Relaxed structures from a DFT study of CF3C(O)O adsorbed on Rh(211)

They can include metastable forms and reference structures, such as a clean host or a free molecule. Learned potentials proposed many of the starting structures, and made any amorphous part.

A slab (C2F3O2Rh72), relaxed in rev-vdW-DF2 with the first 36 atoms held:
79
Lattice="10.4379 0 0 -2.0876 10.227 0 0 0 27.5" pbc="T T F"
Rh 9.394 0.852 6
Rh 7.307 2.557 6
Rh 5.219 4.261 6
Rh 3.131 5.966 6
Rh 1.044 7.67 6
Rh -1.044 9.375 6
Rh 3.479 0 6.778
Rh 1.392 1.704 6.778
Rh -0.696 3.409 6.778
Rh 7.654 5.114 6.778
Rh 5.567 6.818 6.778
Rh 3.479 8.523 6.778
Rh 5.915 0.852 7.556
Rh 3.827 2.557 7.556
Rh 1.74 4.261 7.556
Rh -0.348 5.966 7.556
Rh 8.002 7.67 7.556
Rh 5.915 9.375 7.556
Rh 0 0 8.334
Rh 8.35 1.704 8.334
Rh 6.263 3.409 8.334
Rh 4.175 5.114 8.334
Rh 2.088 6.818 8.334
Rh 0 8.523 8.334
Rh 2.436 0.852 9.112
Rh 0.348 2.557 9.112
Rh 8.698 4.261 9.112
Rh 6.611 5.966 9.112
Rh 4.523 7.67 9.112
Rh 2.436 9.375 9.112
Rh 6.959 0 9.89
Rh 4.871 1.704 9.89
Rh 2.783 3.409 9.89
Rh 0.696 5.114 9.89
Rh -1.392 6.818 9.89
Rh 6.959 8.523 9.89
Rh 9.381 0.837 10.655
Rh 7.291 2.542 10.656
Rh 5.207 4.248 10.655
Rh 3.12 5.952 10.656
Rh 1.033 7.656 10.655
Rh -1.055 9.356 10.656
Rh 1.374 1.681 11.395
Rh 9.722 3.387 11.395
Rh 7.634 5.095 11.395
Rh 5.547 6.798 11.397
Rh 3.463 8.499 11.397
Rh 1.378 10.203 11.395
Rh 5.929 0.838 12.205
Rh 3.834 2.55 12.178
Rh 1.74 4.262 12.176
Rh -0.356 5.971 12.178
Rh 7.986 7.681 12.205
Rh 5.912 9.371 12.206
Rh 0.003 0.004 13.028
Rh 8.354 1.708 13.027
Rh 6.266 3.411 13.037
Rh 4.175 5.114 13.041
Rh 2.088 6.818 13.041
Rh 0.002 8.526 13.037
Rh 2.424 0.846 13.69
Rh 0.344 2.552 13.69
Rh 8.694 4.248 13.69
Rh 6.607 5.949 13.691
Rh 4.511 7.656 13.693
Rh 2.419 9.367 13.691
Rh 4.822 1.673 14.412
Rh 2.748 3.367 14.414
Rh 0.661 5.07 14.414
Rh 9.025 6.763 14.412
Rh 6.952 8.479 14.45
Rh 4.83 10.212 14.45
O 7.238 0.013 16.5
O 6.909 8.797 16.5
C 6.075 9.575 17.042
C 6.252 9.776 18.571
F 9.282 0.5 18.781
F 6.659 8.641 19.166
F 5.11 10.178 19.152

A slab (C2F3O2Rh72), relaxed in rev-vdW-DF2 with the first 36 atoms held:
79
Lattice="10.4379 0 0 -2.0876 10.227 0 0 0 27.5" pbc="T T F"
Rh 9.394 0.852 6
Rh 7.307 2.557 6
Rh 5.219 4.261 6
Rh 3.131 5.966 6
Rh 1.044 7.67 6
Rh -1.044 9.375 6
Rh 3.479 0 6.778
Rh 1.392 1.704 6.778
Rh -0.696 3.409 6.778
Rh 7.654 5.114 6.778
Rh 5.567 6.818 6.778
Rh 3.479 8.523 6.778
Rh 5.915 0.852 7.556
Rh 3.827 2.557 7.556
Rh 1.74 4.261 7.556
Rh -0.348 5.966 7.556
Rh 8.002 7.67 7.556
Rh 5.915 9.375 7.556
Rh 0 0 8.334
Rh 8.35 1.704 8.334
Rh 6.263 3.409 8.334
Rh 4.175 5.114 8.334
Rh 2.088 6.818 8.334
Rh 0 8.523 8.334
Rh 2.436 0.852 9.112
Rh 0.348 2.557 9.112
Rh 8.698 4.261 9.112
Rh 6.611 5.966 9.112
Rh 4.523 7.67 9.112
Rh 2.436 9.375 9.112
Rh 6.959 0 9.89
Rh 4.871 1.704 9.89
Rh 2.783 3.409 9.89
Rh 0.696 5.114 9.89
Rh -1.392 6.818 9.89
Rh 6.959 8.523 9.89
Rh 9.383 0.838 10.655
Rh 7.295 2.538 10.656
Rh 5.206 4.246 10.655
Rh 3.116 5.951 10.656
Rh 1.032 7.657 10.655
Rh -1.055 9.361 10.655
Rh 1.376 1.681 11.397
Rh 9.728 3.385 11.395
Rh 7.637 5.09 11.395
Rh 5.547 6.796 11.395
Rh 3.459 8.504 11.395
Rh 1.372 10.207 11.397
Rh 5.898 0.863 12.205
Rh 3.824 2.553 12.206
Rh 1.753 4.247 12.205
Rh -0.341 5.959 12.178
Rh 8.003 7.671 12.176
Rh 5.907 9.38 12.178
Rh 0 0 13.041
Rh 8.352 1.708 13.037
Rh 6.265 3.414 13.028
Rh 4.179 5.117 13.028
Rh 2.091 6.82 13.037
Rh 0 8.523 13.041
Rh 2.423 0.837 13.692
Rh 0.331 2.549 13.691
Rh 8.686 4.255 13.69
Rh 6.607 5.961 13.69
Rh 4.519 7.657 13.69
Rh 2.432 9.357 13.691
Rh 4.863 1.66 14.449
Rh 2.741 3.393 14.449
Rh 0.646 5.082 14.412
Rh 9.011 6.776 14.414
Rh 6.924 8.48 14.414
Rh 4.85 10.172 14.412
O 4.793 1.943 16.503
O 3.03 3.38 16.504
C 3.938 2.694 17.049
C 3.983 2.734 18.6
F 3.29 1.676 19.085
F 5.247 2.653 19.052
F 3.429 3.858 19.082

A slab (C2F3O2Rh72), relaxed in rev-vdW-DF2 with the first 36 atoms held:
79
Lattice="10.4379 0 0 -2.0876 10.227 0 0 0 27.5" pbc="T T F"
Rh 9.394 0.852 6
Rh 7.307 2.557 6
Rh 5.219 4.261 6
Rh 3.131 5.966 6
Rh 1.044 7.67 6
Rh -1.044 9.375 6
Rh 3.479 0 6.778
Rh 1.392 1.704 6.778
Rh -0.696 3.409 6.778
Rh 7.654 5.114 6.778
Rh 5.567 6.818 6.778
Rh 3.479 8.523 6.778
Rh 5.915 0.852 7.556
Rh 3.827 2.557 7.556
Rh 1.74 4.261 7.556
Rh -0.348 5.966 7.556
Rh 8.002 7.67 7.556
Rh 5.915 9.375 7.556
Rh 0 0 8.334
Rh 8.35 1.704 8.334
Rh 6.263 3.409 8.334
Rh 4.175 5.114 8.334
Rh 2.088 6.818 8.334
Rh 0 8.523 8.334
Rh 2.436 0.852 9.112
Rh 0.348 2.557 9.112
Rh 8.698 4.261 9.112
Rh 6.611 5.966 9.112
Rh 4.523 7.67 9.112
Rh 2.436 9.375 9.112
Rh 6.959 0 9.89
Rh 4.871 1.704 9.89
Rh 2.783 3.409 9.89
Rh 0.696 5.114 9.89
Rh -1.392 6.818 9.89
Rh 6.959 8.523 9.89
Rh 9.383 0.834 10.656
Rh 7.294 2.541 10.655
Rh 5.203 4.246 10.656
Rh 3.119 5.952 10.655
Rh 1.033 7.657 10.655
Rh -1.055 9.36 10.655
Rh 1.378 1.681 11.395
Rh 9.724 3.385 11.395
Rh 7.635 5.091 11.395
Rh 5.546 6.8 11.395
Rh 3.459 8.502 11.397
Rh 1.376 10.203 11.397
Rh 5.912 0.849 12.206
Rh 3.841 2.542 12.205
Rh 1.746 4.255 12.178
Rh -0.348 5.966 12.176
Rh 7.995 7.676 12.178
Rh 5.898 9.385 12.205
Rh 0.001 0.003 13.037
Rh 8.353 1.709 13.028
Rh 6.267 3.412 13.028
Rh 4.178 5.115 13.037
Rh 2.087 6.818 13.041
Rh 0 8.522 13.041
Rh 2.419 0.845 13.691
Rh 0.336 2.55 13.69
Rh 8.694 4.257 13.69
Rh 6.607 5.953 13.69
Rh 4.519 7.653 13.691
Rh 2.423 9.36 13.692
Rh 4.829 1.688 14.45
Rh 2.734 3.377 14.412
Rh 0.661 5.071 14.414
Rh 9.012 6.775 14.414
Rh 6.937 8.468 14.412
Rh 4.864 10.182 14.45
O 6.884 0.242 16.503
O 5.123 1.681 16.503
C 6.033 0.998 17.048
C 6.078 1.057 18.599
F 5.256 0.102 19.097
F 7.318 0.83 19.063
F 5.663 2.251 19.055

A slab (C2F3O2Rh72), relaxed in rev-vdW-DF2 with the first 36 atoms held:
79
Lattice="10.4379 0 0 -2.0876 10.227 0 0 0 27.5" pbc="T T F"
Rh 9.394 0.852 6
Rh 7.307 2.557 6
Rh 5.219 4.261 6
Rh 3.131 5.966 6
Rh 1.044 7.67 6
Rh -1.044 9.375 6
Rh 3.479 0 6.778
Rh 1.392 1.704 6.778
Rh -0.696 3.409 6.778
Rh 7.654 5.114 6.778
Rh 5.567 6.818 6.778
Rh 3.479 8.523 6.778
Rh 5.915 0.852 7.556
Rh 3.827 2.557 7.556
Rh 1.74 4.261 7.556
Rh -0.348 5.966 7.556
Rh 8.002 7.67 7.556
Rh 5.915 9.375 7.556
Rh 0 0 8.334
Rh 8.35 1.704 8.334
Rh 6.263 3.409 8.334
Rh 4.175 5.114 8.334
Rh 2.088 6.818 8.334
Rh 0 8.523 8.334
Rh 2.436 0.852 9.112
Rh 0.348 2.557 9.112
Rh 8.698 4.261 9.112
Rh 6.611 5.966 9.112
Rh 4.523 7.67 9.112
Rh 2.436 9.375 9.112
Rh 6.959 0 9.89
Rh 4.871 1.704 9.89
Rh 2.783 3.409 9.89
Rh 0.696 5.114 9.89
Rh -1.392 6.818 9.89
Rh 6.959 8.523 9.89
Rh 9.381 0.837 10.655
Rh 7.291 2.542 10.656
Rh 5.207 4.248 10.655
Rh 3.12 5.952 10.656
Rh 1.033 7.656 10.655
Rh -1.055 9.356 10.656
Rh 1.374 1.681 11.395
Rh 9.722 3.387 11.395
Rh 7.634 5.095 11.395
Rh 5.547 6.798 11.397
Rh 3.463 8.499 11.397
Rh 1.378 10.203 11.395
Rh 5.929 0.838 12.204
Rh 3.834 2.55 12.178
Rh 1.74 4.262 12.176
Rh -0.356 5.971 12.178
Rh 7.986 7.681 12.205
Rh 5.912 9.371 12.206
Rh 0.003 0.005 13.028
Rh 8.354 1.708 13.028
Rh 6.266 3.411 13.037
Rh 4.175 5.114 13.041
Rh 2.088 6.818 13.041
Rh 0.002 8.526 13.037
Rh 2.424 0.846 13.69
Rh 0.344 2.552 13.69
Rh 8.694 4.248 13.69
Rh 6.607 5.948 13.691
Rh 4.511 7.656 13.693
Rh 2.42 9.367 13.691
Rh 4.822 1.673 14.412
Rh 2.748 3.367 14.414
Rh 0.662 5.071 14.414
Rh 9.025 6.763 14.412
Rh 6.952 8.479 14.45
Rh 4.829 10.212 14.45
O 7.233 0.001 16.498
O 6.907 8.79 16.5
C 6.067 9.559 17.042
C 6.179 9.743 18.58
F 8.653 0.783 18.854
F 7.073 8.902 19.121
F 4.983 9.53 19.165
